Relaxed structures from a DFT study of S substituting for Rh at the Σ3 (112)[1-10] symmetric tilt grain boundary in CsCl-type RhAl

They can include metastable forms and reference structures, such as a clean host or a free molecule. Learned potentials proposed many of the starting structures, and made any amorphous part.

A periodic cell (Al96Rh95S), relaxed in r2SCAN with the first 24 atoms held:
192
Lattice="8.4246 5.159 0 -8.4246 5.159 0 0 0 29.5467" pbc="T T T"
Rh -2.107 2.631 0
Rh 2.106 2.631 0
Al -6.319 5.204 0
Al -2.106 5.204 0
Al 2.106 5.204 0
Al 6.318 5.204 0
Rh -2.106 7.79 0
Rh 2.106 7.79 0
Al 0 1.769 1.339
Al -4.212 6.928 1.339
Al 0 6.928 1.339
Al 4.212 6.928 1.339
Rh -4.213 4.329 1.374
Rh 0 4.329 1.374
Rh 4.213 4.329 1.374
Rh 0 9.488 1.374
Al 0 1.769 28.207
Rh -4.213 4.329 28.173
Rh 0 4.329 28.173
Rh 4.213 4.329 28.173
Al -4.212 6.928 28.207
Al 0 6.928 28.207
Al 4.212 6.928 28.207
Rh 0 9.488 28.173
Al -2.105 3.46 2.475
Al 2.107 3.46 2.476
Rh -6.318 6.054 2.505
Rh -2.105 6.054 2.505
Rh 2.107 6.054 2.506
Rh 6.319 6.054 2.506
Al -2.106 8.619 2.477
Al 2.107 8.619 2.476
Al 0.002 0.018 3.721
Al -4.211 5.177 3.721
Al 0.002 5.177 3.72
Al 4.214 5.177 3.721
Rh -4.211 2.591 3.768
Rh 0.002 2.591 3.769
Rh 4.213 2.591 3.77
Rh 0.001 7.751 3.769
Al -2.104 1.728 4.935
Al 2.109 1.726 4.935
Rh -6.316 4.311 4.946
Rh -2.104 4.313 4.942
Rh 2.109 4.311 4.946
Rh 6.32 4.311 4.946
Al -2.104 6.887 4.935
Al 2.109 6.886 4.935
Rh 0.004 0.861 6.165
Al -4.209 3.448 6.161
Al 0.004 3.448 6.161
Al 4.216 3.448 6.164
Rh -4.209 6.02 6.166
Rh 0.004 6.021 6.164
Rh 4.215 6.02 6.166
Al 0.003 8.607 6.163
Rh -2.102 2.587 7.365
Rh 2.111 2.581 7.373
Al -6.314 5.16 7.373
Al -2.101 5.16 7.367
Al 2.111 5.16 7.374
Al 6.322 5.162 7.37
Rh -2.102 7.741 7.372
Rh 2.111 7.741 7.372
Al 0.005 1.716 8.58
Rh -4.207 4.297 8.581
Rh 0.006 4.299 8.58
Rh 4.217 4.296 8.587
Al -4.208 6.873 8.584
Al 0.008 6.874 8.58
Al 4.217 6.874 8.582
Rh 0.005 9.461 8.582
Al -2.101 3.438 9.814
Al 2.113 3.429 9.808
Rh -6.312 6.01 9.802
Rh -2.099 6.007 9.789
Rh 2.113 6.011 9.802
Rh 6.323 6.024 9.779
Al -2.101 8.601 9.811
Al 2.113 8.592 9.811
Rh -0.003 2.566 10.982
Al -4.202 5.134 11.017
Al -0.001 5.141 11.017
Al 4.229 5.148 11.02
Rh -4.196 7.712 10.997
Rh 0.011 7.733 10.971
Rh 4.224 7.728 10.988
Al -0.001 10.305 11.024
Rh -6.306 4.267 12.237
Rh 2.099 4.258 12.215
Rh 6.337 4.272 12.236
Al -2.071 6.86 12.239
Al -2.104 1.7 12.274
Al 2.075 1.698 12.274
Rh -2.103 4.276 12.264
Al 2.125 6.858 12.277
Al 4.113 3.481 13.35
Rh 0.025 5.987 13.348
Rh -0.012 0.807 13.392
Al -4.215 3.382 13.429
Al -0.001 3.384 13.417
Rh -4.277 5.97 13.379
Rh 4.223 5.977 13.391
Al 0.019 8.531 13.39
Rh -2.117 2.542 14.773
Rh 2.015 2.55 14.774
Al -6.351 5.108 14.773
Al -1.936 5.074 14.773
Al 2.067 5.128 14.773
Al 6.326 5.143 14.773
S -2.986 7.33 14.774
Rh 2.08 7.703 14.773
Al -4.216 3.383 16.118
Al -0.002 3.385 16.129
Rh -0.013 0.808 16.155
Al 4.112 3.483 16.197
Rh -4.278 5.971 16.168
Rh 0.024 5.989 16.198
Rh 4.223 5.979 16.156
Al 0.019 8.533 16.157
Al -2.104 1.701 17.272
Al 2.074 1.699 17.273
Rh -6.307 4.268 17.31
Rh -2.103 4.277 17.282
Rh 2.098 4.259 17.331
Rh 6.336 4.273 17.311
Al -2.072 6.861 17.307
Al 2.124 6.859 17.269
Al -4.203 5.134 18.53
Al -0.002 5.142 18.529
Al 4.229 5.148 18.527
Rh -4.197 7.713 18.549
Al -0.001 10.306 18.523
Rh -0.004 2.566 18.565
Rh 0.011 7.733 18.575
Rh 4.223 7.729 18.559
Al -2.102 3.439 19.733
Al 2.113 3.43 19.738
Rh -6.312 6.011 19.745
Rh 2.113 6.012 19.745
Al -2.102 8.602 19.736
Al 2.112 8.593 19.736
Rh -2.1 6.008 19.758
Rh 6.322 6.024 19.767
Al 0.005 1.717 20.967
Rh -4.208 4.298 20.966
Rh 0.006 4.3 20.967
Rh 4.217 4.297 20.96
Al -4.208 6.873 20.962
Al 0.007 6.875 20.967
Al 4.216 6.875 20.964
Rh 0.005 9.461 20.964
Rh -2.102 2.588 22.181
Rh 2.11 2.582 22.174
Al -6.315 5.161 22.173
Al -2.101 5.161 22.18
Al 2.11 5.161 22.172
Al 6.322 5.163 22.176
Rh -2.103 7.742 22.174
Rh 2.111 7.741 22.174
Rh 0.004 0.862 23.382
Al -4.209 3.449 23.386
Al 0.003 3.449 23.385
Al 4.216 3.448 23.383
Rh -4.21 6.021 23.381
Rh 0.004 6.022 23.383
Rh 4.215 6.02 23.381
Al 0.003 8.608 23.383
Al -2.104 1.728 24.611
Al 2.109 1.727 24.611
Rh -6.316 4.311 24.601
Rh -2.104 4.313 24.605
Rh 2.109 4.311 24.6
Rh 6.321 4.312 24.601
Al -2.104 6.887 24.611
Al 2.109 6.886 24.611
Al 0.002 0.018 25.826
Rh -4.212 2.591 25.778
Rh 0.002 2.591 25.778
Rh 4.213 2.591 25.777
Al -4.211 5.178 25.826
Al 0.002 5.177 25.826
Al 4.214 5.177 25.825
Rh 0.002 7.751 25.778
Rh -6.317 6.054 27.041
Rh -2.105 6.055 27.042
Rh 2.107 6.053 27.04
Rh 6.319 6.054 27.041
Al -2.105 3.461 27.071
Al 2.107 3.46 27.07
Al -2.106 8.62 27.07
Al 2.107 8.62 27.07

A periodic cell (Al96Rh95S), relaxed in r2SCAN with the first 24 atoms held:
192
Lattice="8.4246 5.159 0 -8.4246 5.159 0 0 0 29.5467" pbc="T T T"
Rh -2.107 2.631 0
Rh 2.106 2.631 0
Al -6.319 5.204 0
Al -2.106 5.204 0
Al 2.106 5.204 0
Al 6.318 5.204 0
Rh -2.106 7.79 0
Rh 2.106 7.79 0
Al 0 1.769 1.339
Al -4.212 6.928 1.339
Al 0 6.928 1.339
Al 4.212 6.928 1.339
Rh -4.213 4.329 1.374
Rh 0 4.329 1.374
Rh 4.213 4.329 1.374
Rh 0 9.488 1.374
Al 0 1.769 28.207
Rh -4.213 4.329 28.173
Rh 0 4.329 28.173
Rh 4.213 4.329 28.173
Al -4.212 6.928 28.207
Al 0 6.928 28.207
Al 4.212 6.928 28.207
Rh 0 9.488 28.173
Al -2.106 3.458 2.476
Al 2.107 3.456 2.477
Rh -6.318 6.049 2.506
Rh 2.107 6.049 2.506
Rh -2.105 6.052 2.505
Rh 6.319 6.051 2.505
Al -2.106 8.615 2.478
Al 2.106 8.615 2.477
Al 0 0.01 3.722
Al -4.211 5.171 3.721
Al 0.002 5.171 3.721
Al 4.214 5.169 3.722
Rh -4.212 2.584 3.768
Rh 0.002 2.584 3.768
Rh 4.213 2.584 3.771
Rh 0.001 7.743 3.771
Al -2.104 1.719 4.933
Al 2.107 1.715 4.937
Rh -6.319 4.299 4.945
Rh -2.104 4.308 4.936
Rh 2.11 4.299 4.945
Rh 6.32 4.301 4.946
Al -2.104 6.877 4.944
Al 2.108 6.874 4.937
Rh 0.001 0.845 6.164
Al -4.211 3.436 6.161
Al 0.003 3.436 6.161
Al 4.219 3.431 6.17
Rh -4.215 6.003 6.165
Rh 0.008 6.003 6.165
Rh 4.217 6.005 6.163
Al -0.002 8.589 6.171
Rh -2.103 2.583 7.346
Rh 2.107 2.562 7.369
Al -6.327 5.136 7.377
Al -2.102 5.15 7.373
Al 2.12 5.137 7.377
Al 6.322 5.143 7.377
Rh -2.103 7.718 7.377
Rh 2.112 7.722 7.37
Al -0.005 1.691 8.579
Rh -4.209 4.278 8.581
Rh 0.006 4.277 8.582
Rh 4.232 4.265 8.582
Al -4.216 6.844 8.58
Al 0.011 6.846 8.583
Al 4.226 6.85 8.578
Rh -0.013 9.424 8.585
Al -2.101 3.426 9.804
Al 2.108 3.402 9.81
Rh -6.35 5.965 9.781
Rh -2.101 5.995 9.799
Rh 2.144 5.967 9.781
Rh 6.323 6.011 9.772
Al 2.113 8.561 9.811
Al -2.101 8.593 9.898
Rh 0 2.549 10.98
Al -4.22 5.118 11.023
Al 0.018 5.12 11.024
Al 4.258 5.097 11.026
Rh -4.247 7.666 10.952
Rh 0.044 7.67 10.96
Rh 4.224 7.708 10.978
Al -0.041 10.256 11.036
Al -2.095 1.74 12.243
Rh -6.319 4.254 12.241
Rh -2.099 4.275 12.242
Rh 2.118 4.256 12.239
Al -2.099 6.876 12.244
Al 2.091 1.677 12.278
Al 2.139 6.837 12.283
S 6.281 4.346 13.152
Rh 0.027 0.865 13.372
Al 4.122 3.298 13.383
Al -4.221 3.377 13.419
Al 0.026 3.386 13.42
Rh -4.206 5.967 13.383
Rh 0.01 5.974 13.384
Rh 4.22 6.012 13.367
Al 0.087 8.476 13.387
Rh -2.092 2.599 14.77
Rh 2.168 2.576 14.806
Al -6.32 5.15 14.769
Al -2.097 5.146 14.767
Al 2.131 5.152 14.769
Rh -2.088 7.659 14.834
Rh 2.072 7.731 14.798
Al 6.338 5.312 15.124
Al -4.213 3.431 16.113
Al 0.022 3.431 16.115
Al 4.228 3.436 16.119
Al 0.009 8.594 16.114
Rh 0.023 0.876 16.187
Rh -4.199 6.023 16.157
Rh 0.008 6.021 16.154
Rh 4.213 6.033 16.188
Al 2.133 1.74 17.272
Al -2.096 1.762 17.318
Rh -6.307 4.303 17.303
Rh -2.097 4.298 17.297
Rh 2.114 4.304 17.305
Al -2.096 6.874 17.285
Al 2.099 6.899 17.269
Rh 6.329 4.276 17.357
Al 0.015 0.016 18.527
Al -4.203 5.174 18.511
Al 0.009 5.174 18.511
Al 4.216 5.177 18.527
Rh -4.209 2.606 18.569
Rh 0.015 2.605 18.568
Rh 4.221 2.598 18.569
Rh 0.01 7.757 18.568
Al -2.098 3.462 19.735
Al 2.115 3.463 19.734
Rh -6.309 6.037 19.746
Rh -2.098 6.032 19.748
Rh 2.112 6.038 19.745
Al 2.113 8.621 19.733
Rh 6.327 6.037 19.76
Al -2.098 8.611 19.761
Al 0.009 1.74 20.963
Rh -4.206 4.325 20.964
Rh 0.007 4.324 20.964
Rh 4.217 4.324 20.968
Al -4.206 6.895 20.963
Al 0.008 6.895 20.962
Al 4.217 6.899 20.963
Rh 0.009 9.482 20.968
Rh -2.1 2.602 22.176
Rh 2.112 2.601 22.174
Al -6.311 5.181 22.173
Al -2.1 5.178 22.174
Al 2.11 5.181 22.173
Al 6.324 5.181 22.179
Rh -2.1 7.758 22.179
Rh 2.112 7.76 22.174
Rh 0.005 0.877 23.382
Al -4.208 3.464 23.382
Al 0.005 3.464 23.382
Al 4.216 3.464 23.384
Rh -4.207 6.037 23.382
Rh 0.004 6.036 23.382
Rh 4.217 6.037 23.382
Al 0.006 8.623 23.384
Al -2.103 1.74 24.611
Al 2.11 1.74 24.61
Rh -6.315 4.324 24.601
Rh -2.103 4.324 24.602
Rh 2.109 4.324 24.601
Rh 6.322 4.323 24.602
Al -2.102 6.897 24.613
Al 2.109 6.899 24.61
Al 0.003 0.027 25.826
Rh -4.21 2.6 25.777
Rh 0.002 2.6 25.777
Rh 4.214 2.6 25.778
Al -4.21 5.185 25.826
Al 0.003 5.185 25.826
Al 4.214 5.186 25.826
Rh 0.002 7.759 25.778
Rh -6.317 6.059 27.04
Rh -2.105 6.059 27.041
Rh 2.107 6.059 27.04
Rh 6.32 6.059 27.04
Al -2.105 3.465 27.07
Al 2.107 3.465 27.07
Al -2.105 8.624 27.071
Al 2.107 8.624 27.07

A periodic cell (Al96Rh95S), relaxed in r2SCAN with the first 24 atoms held:
192
Lattice="8.4246 5.159 0 -8.4246 5.159 0 0 0 29.5467" pbc="T T T"
Rh -2.107 2.631 0
Rh 2.106 2.631 0
Al -6.319 5.204 0
Al -2.106 5.204 0
Al 2.106 5.204 0
Al 6.318 5.204 0
Rh -2.106 7.79 0
Rh 2.106 7.79 0
Al 0 1.769 1.339
Al -4.212 6.928 1.339
Al 0 6.928 1.339
Al 4.212 6.928 1.339
Rh -4.213 4.329 1.374
Rh 0 4.329 1.374
Rh 4.213 4.329 1.374
Rh 0 9.488 1.374
Al 0 1.769 28.207
Rh -4.213 4.329 28.173
Rh 0 4.329 28.173
Rh 4.213 4.329 28.173
Al -4.212 6.928 28.207
Al 0 6.928 28.207
Al 4.212 6.928 28.207
Rh 0 9.488 28.173
Al -2.104 3.457 2.48
Al 2.107 3.457 2.479
Rh 6.321 6.05 2.508
Rh -6.317 6.051 2.509
Rh -2.105 6.051 2.509
Rh 2.107 6.05 2.508
Al -2.105 8.616 2.48
Al 2.107 8.616 2.481
Al 0.003 0.011 3.726
Al -4.209 5.171 3.726
Al 0.003 5.17 3.725
Al 4.216 5.173 3.724
Rh -4.21 2.588 3.769
Rh 0.003 2.584 3.774
Rh 4.215 2.586 3.772
Rh 0.003 7.743 3.774
Al -2.102 1.719 4.94
Al 2.111 1.717 4.943
Al -2.102 6.876 4.943
Al 2.11 6.878 4.941
Rh -6.315 4.303 4.954
Rh -2.101 4.302 4.953
Rh 2.11 4.301 4.951
Rh 6.324 4.301 4.952
Rh 0.007 0.848 6.171
Al -4.206 3.435 6.169
Al 0.007 3.434 6.173
Al 4.218 3.438 6.168
Rh -4.205 6.009 6.171
Rh 0.005 6.007 6.171
Rh 4.218 6.016 6.161
Al 0.006 8.593 6.173
Rh -2.094 2.563 7.381
Rh 2.115 2.563 7.383
Al -6.309 5.144 7.388
Al -2.099 5.144 7.388
Al 2.113 5.147 7.38
Al 6.326 5.147 7.38
Rh -2.099 7.723 7.384
Rh 2.11 7.722 7.382
Al 0.017 1.69 8.595
Rh -4.203 4.272 8.579
Rh 0.012 4.282 8.592
Rh 4.22 4.301 8.566
Al 0.002 6.85 8.596
Al -4.203 6.858 8.593
Al 4.221 6.858 8.594
Rh 0.008 9.44 8.592
Al -2.088 3.408 9.822
Al 2.127 3.413 9.824
Rh -6.29 5.979 9.819
Rh -2.109 5.98 9.816
Rh 2.116 5.987 9.818
Rh 6.327 5.987 9.815
Al -2.104 8.574 9.824
Al 2.108 8.567 9.824
Rh 0.036 2.528 10.975
Al -4.191 5.134 11.041
Al 0.015 5.111 11.04
Al 4.222 5.124 11.038
Rh -4.195 7.725 10.976
Rh -0.016 7.686 10.982
Rh 4.221 7.716 10.998
Al 0.007 10.271 11.037
Rh -6.328 4.231 12.221
Rh -2.07 4.235 12.223
Al -2.096 1.681 12.282
Al 2.142 1.674 12.293
Rh 2.122 4.23 12.276
Rh 6.327 4.237 12.272
Al -2.131 6.825 12.305
Al 2.113 6.833 12.289
Rh 0.013 0.824 13.384
Al -4.197 3.323 13.414
Al 4.227 3.345 13.417
Al -0.003 3.371 13.42
Rh -0.001 5.976 13.392
Rh 4.224 5.958 13.401
Al 0.01 8.527 13.423
S -4.421 5.747 13.861
Rh -2.131 2.57 14.781
Rh 2.02 2.587 14.821
Al -6.502 5.073 14.821
Al -2.005 5.122 14.783
Al 2.106 5.131 14.777
Al 6.33 5.145 14.777
Rh -2.039 7.744 14.811
Rh 2.123 7.699 14.784
Al -4.213 3.416 16.122
Al -0.006 3.437 16.126
Al 4.222 3.478 16.107
Rh -4.192 6.117 16.13
Al 0.003 8.581 16.134
Rh -0.022 0.88 16.171
Rh 0.022 6.03 16.167
Rh 4.216 6.02 16.161
Al -2.115 1.737 17.27
Al 2.097 1.734 17.271
Rh -6.312 4.299 17.287
Rh -2.106 4.299 17.286
Rh 2.11 4.3 17.309
Rh 6.327 4.306 17.307
Al -2.09 6.896 17.266
Al 2.115 6.888 17.27
Al 0.002 0.015 18.516
Rh 4.217 2.593 18.545
Al -4.209 5.175 18.496
Al 0.004 5.172 18.513
Al 4.215 5.175 18.513
Rh -4.211 2.604 18.558
Rh -0.001 2.6 18.563
Rh 0.004 7.755 18.566
Al -2.105 3.461 19.726
Al 2.11 3.457 19.727
Rh -6.314 6.032 19.734
Rh -2.106 6.031 19.735
Rh 2.11 6.036 19.742
Rh 6.319 6.037 19.741
Al -2.104 8.617 19.727
Al 2.108 8.618 19.729
Al 0.002 1.735 20.956
Rh -4.211 4.321 20.956
Rh 0.002 4.321 20.958
Rh 4.214 4.318 20.951
Al -4.21 6.894 20.951
Al 0.001 6.893 20.958
Al 4.214 6.895 20.957
Rh 0.002 9.48 20.958
Rh -2.105 2.599 22.168
Rh 2.108 2.598 22.165
Al -6.317 5.177 22.166
Al -2.105 5.178 22.166
Al 2.108 5.176 22.167
Al 6.319 5.177 22.166
Rh -2.105 7.757 22.165
Rh 2.108 7.757 22.169
Rh 0.001 0.875 23.375
Al -4.211 3.462 23.377
Al 0.001 3.461 23.378
Al 4.213 3.461 23.376
Rh -4.211 6.034 23.374
Rh 0.001 6.033 23.376
Rh 4.213 6.032 23.374
Al 0.001 8.62 23.377
Al -2.106 1.737 24.606
Al 2.107 1.737 24.606
Rh -6.318 4.321 24.596
Rh -2.106 4.322 24.596
Rh 2.107 4.321 24.596
Rh 6.319 4.321 24.595
Al -2.106 6.896 24.605
Al 2.108 6.896 24.606
Al 0 0.025 25.823
Rh -4.212 2.598 25.773
Rh 0 2.598 25.773
Rh 4.212 2.598 25.773
Al -4.212 5.183 25.822
Al 0.001 5.183 25.823
Al 4.213 5.184 25.823
Rh 0 7.757 25.774
Rh -6.319 6.058 27.038
Rh -2.106 6.058 27.038
Rh 2.107 6.057 27.038
Rh 6.319 6.057 27.038
Al -2.106 3.464 27.068
Al 2.106 3.464 27.068
Al -2.106 8.623 27.067
Al 2.107 8.623 27.068

A slab (Al96Rh95S), relaxed in r2SCAN with the first 24 atoms held:
192
Lattice="8.4246 5.159 0 -8.4246 5.159 0 0 0 41.01" pbc="T T F"
Rh -4.213 4.344 18.525
Rh 0 4.344 18.525
Rh 4.213 4.344 18.525
Rh 0 9.503 18.525
Al 0 1.785 18.557
Al -4.212 6.944 18.557
Al 0 6.944 18.557
Al 4.212 6.944 18.557
Rh -2.107 2.648 19.896
Rh 2.106 2.648 19.896
Al -6.319 5.22 19.896
Al -2.106 5.22 19.896
Al 2.106 5.22 19.896
Al 6.318 5.22 19.896
Rh -2.106 7.807 19.896
Rh 2.106 7.807 19.896
Al 0 1.784 21.236
Al -4.212 6.943 21.236
Al 0 6.943 21.236
Al 4.212 6.943 21.236
Rh -4.213 4.344 21.27
Rh 0 4.344 21.27
Rh 4.213 4.344 21.27
Rh 0 9.503 21.27
S 6.083 5.664 5.659
Al 0.003 3.384 6.502
Al 0.099 8.476 6.497
Rh -0.063 0.706 6.559
Al 4.161 3.419 6.56
Al -4.18 3.592 6.563
Rh 0.035 5.957 6.608
Rh -4.211 6.056 6.584
Al 2.066 1.649 7.486
Al -2.086 6.807 7.517
Al -2.164 1.736 7.555
Rh 6.318 4.166 7.59
Al 2.141 6.781 7.565
Rh -6.307 4.212 7.651
Rh -2.098 4.231 7.666
Rh 2.127 4.221 7.678
Al 4.208 5.151 8.789
Rh -0.014 2.544 8.908
Al 0 5.14 8.877
Al -4.213 5.168 8.872
Rh -4.211 7.727 8.927
Rh -0.013 7.72 8.928
Rh 4.198 7.69 8.864
Al -0.009 10.293 8.857
Al -2.118 3.438 10.048
Al 2.099 3.426 10.047
Al -2.116 8.595 10.046
Al 2.104 8.594 10.043
Rh -6.322 6.016 10.093
Rh -2.109 6.018 10.104
Rh 2.107 6.017 10.103
Rh 6.293 6.015 10.065
Al -0.013 1.715 11.289
Rh -4.219 4.301 11.309
Rh -0.001 4.296 11.307
Rh 4.205 4.302 11.299
Al -4.216 6.879 11.303
Al 0 6.876 11.302
Al 4.209 6.882 11.286
Rh -0.011 9.463 11.3
Rh -2.111 2.597 12.516
Rh 2.1 2.593 12.517
Al -6.323 5.171 12.501
Al -2.11 5.171 12.505
Al 2.103 5.169 12.505
Al 6.309 5.172 12.493
Rh -2.11 7.756 12.521
Rh 2.101 7.758 12.517
Rh -0.006 0.872 13.718
Al -4.216 3.461 13.723
Al -0.004 3.458 13.723
Al 4.208 3.461 13.718
Rh -4.216 6.035 13.727
Rh -0.003 6.032 13.724
Rh 4.209 6.034 13.717
Al -0.004 8.619 13.721
Al -2.11 1.741 14.947
Al 2.103 1.741 14.948
Rh -6.322 4.327 14.943
Rh -2.109 4.328 14.946
Rh 2.104 4.327 14.944
Rh 6.315 4.328 14.942
Al -2.109 6.901 14.95
Al 2.104 6.9 14.948
Rh -4.215 2.605 16.122
Rh -0.002 2.604 16.122
Rh 4.211 2.608 16.124
Rh -0.002 7.765 16.123
Al -0.003 0.032 16.168
Al -4.214 5.192 16.171
Al -0.002 5.191 16.17
Al 4.21 5.191 16.168
Al -2.107 3.475 17.414
Al 2.106 3.475 17.413
Rh -6.32 6.068 17.386
Rh -2.107 6.069 17.388
Rh 2.105 6.069 17.387
Rh 6.317 6.068 17.386
Al -2.107 8.635 17.413
Al 2.105 8.634 17.413
Al -2.107 3.475 22.377
Al 2.105 3.475 22.377
Rh -6.32 6.068 22.406
Rh -2.107 6.068 22.406
Rh 2.105 6.068 22.406
Rh 6.317 6.068 22.407
Al -2.107 8.634 22.377
Al 2.105 8.634 22.377
Al -0.002 0.032 23.625
Al -4.215 5.191 23.625
Al -0.002 5.191 23.625
Al 4.21 5.191 23.625
Rh -4.214 2.606 23.671
Rh -0.002 2.606 23.671
Rh 4.21 2.606 23.671
Rh -0.002 7.765 23.671
Al -2.109 1.74 24.841
Al 2.103 1.74 24.841
Al -2.109 6.899 24.841
Al 2.103 6.899 24.841
Rh -6.322 4.324 24.851
Rh -2.109 4.324 24.851
Rh 2.103 4.324 24.851
Rh 6.315 4.324 24.851
Rh -0.005 0.877 26.071
Al -4.216 3.461 26.075
Al -0.004 3.461 26.075
Al 4.208 3.461 26.075
Rh -4.217 6.036 26.071
Rh -0.004 6.036 26.071
Rh 4.208 6.036 26.071
Al -0.004 8.62 26.075
Rh -2.111 2.592 27.281
Rh 2.101 2.591 27.281
Al -6.324 5.172 27.282
Al -2.112 5.172 27.282
Al 2.101 5.172 27.282
Al 6.313 5.172 27.282
Rh -2.111 7.75 27.281
Rh 2.101 7.751 27.281
Al -0.006 1.726 28.51
Rh -4.219 4.314 28.489
Rh -0.007 4.314 28.489
Rh 4.206 4.314 28.489
Al -4.218 6.885 28.51
Al -0.006 6.885 28.51
Al 4.206 6.885 28.51
Rh -0.007 9.473 28.489
Al -2.113 3.436 29.714
Al 2.099 3.436 29.714
Rh -6.326 6.015 29.702
Rh -2.113 6.015 29.702
Rh 2.099 6.015 29.702
Rh 6.311 6.015 29.702
Al -2.113 8.595 29.714
Al 2.099 8.595 29.714
Rh -0.008 2.578 30.907
Rh 4.204 2.578 30.907
Rh -0.008 7.737 30.907
Rh 4.204 7.737 30.907
Al -4.22 5.155 30.972
Al -0.008 5.155 30.972
Al 4.205 5.155 30.972
Al 8.417 5.155 30.972
Rh -6.326 4.282 32.093
Rh -2.114 4.282 32.093
Rh 2.098 4.282 32.093
Rh 6.31 4.282 32.093
Al -2.114 1.708 32.151
Al 2.098 1.708 32.151
Al -2.114 6.867 32.151
Al 2.098 6.867 32.151
Rh -0.006 0.786 33.358
Rh -4.218 5.945 33.358
Rh -0.006 5.945 33.358
Rh 4.206 5.945 33.358
Al -4.219 3.389 33.482
Al -0.007 3.389 33.482
Al 4.205 3.389 33.482
Al -0.007 8.548 33.482
Rh -2.112 2.548 34.421
Rh 2.1 2.548 34.421
Rh -2.112 7.707 34.421
Rh 2.1 7.707 34.421
Al -6.324 5.137 34.495
Al -2.112 5.137 34.495
Al 2.1 5.137 34.495
Al 6.313 5.137 34.495
